Computed properties of CsZn4BiAs2 (P4/mmm)

This crystal was modelled from CsZn4PAs2 (P4/mmm; itself a constructed crystal) by replacing P by Bi.

We optimised the atoms and lattice with plane-wave PBEsol, keeping the symmetry. For comparison we relaxed it with the machine-learned potential PET-OMat-S, r2SCAN and the hybrid HSE06.

Computing times, on virtual CPUs of a shared AMD EPYC server
Method | k-points | One run
PBEsol | 9×9×4 | 39 s on 1 CPU
r2SCAN | 9×9×4 | 41 s on 1 CPU
HSE06 | 9×9×4 | 49 s on 8 CPUs
HSE12 | 9×9×4 | 70 s on 8 CPUs
PET-OMat-S | n/a | under 1 s on 1 CPU
One run is the wall time to compute the 8-atom cell from scratch, at fixed geometry with those k-points, plus any analysis of its bands, orbitals and charges, which differs between methods.

HSE06 tends to make a metal's bands too wide and its moments too large, so a GGA is often nearer to measurement. The density of states is a broadened average over interpolated bands, and can be 20% or more from the value at the Fermi level itself.

data_CsZn4BiAs2
_symmetry_space_group_name_H-M 'P4/mmm'
_symmetry_Int_Tables_number 123
_cell_length_a 4.198
_cell_length_b 4.198
_cell_length_c 11.079
_cell_angle_alpha 90
_cell_angle_beta 90
_cell_angle_gamma 90
loop_
_atom_site_label
_atom_site_fract_x
_atom_site_fract_y
_atom_site_fract_z
Bi1 0 0 0.5
Zn1 0 0.5 0.3252
As1 0.5 0.5 0.2028
Cs1 0 0 0

Property | PBEsol | PET-OMat-S | r2SCAN | HSE06
Formation energy (eV/atom) | −0.155 | −0.191 | −0.264 | −0.274
Volume per atom (Å³) | 24.41 | 26.36 | 25.39 | 25.90
Bulk modulus (GPa) | n/a | 28 | 33 | 31
Density of states at E_F (states/eV per atom) | 0.15 | n/a | 0.07 | n/a
Shear modulus (GPa) | n/a | 9 | 17 | 17
Debye temperature from elasticity (K) | n/a | 142 | 188 | 189
Highest phonon at Γ (cm⁻¹) | 207 | 205 | 215 | 217

It has no band gap in PBEsol.

At 0 K, PBEsol finds it unstable, with imaginary vibration at the zone centre (down to 39i cm⁻¹).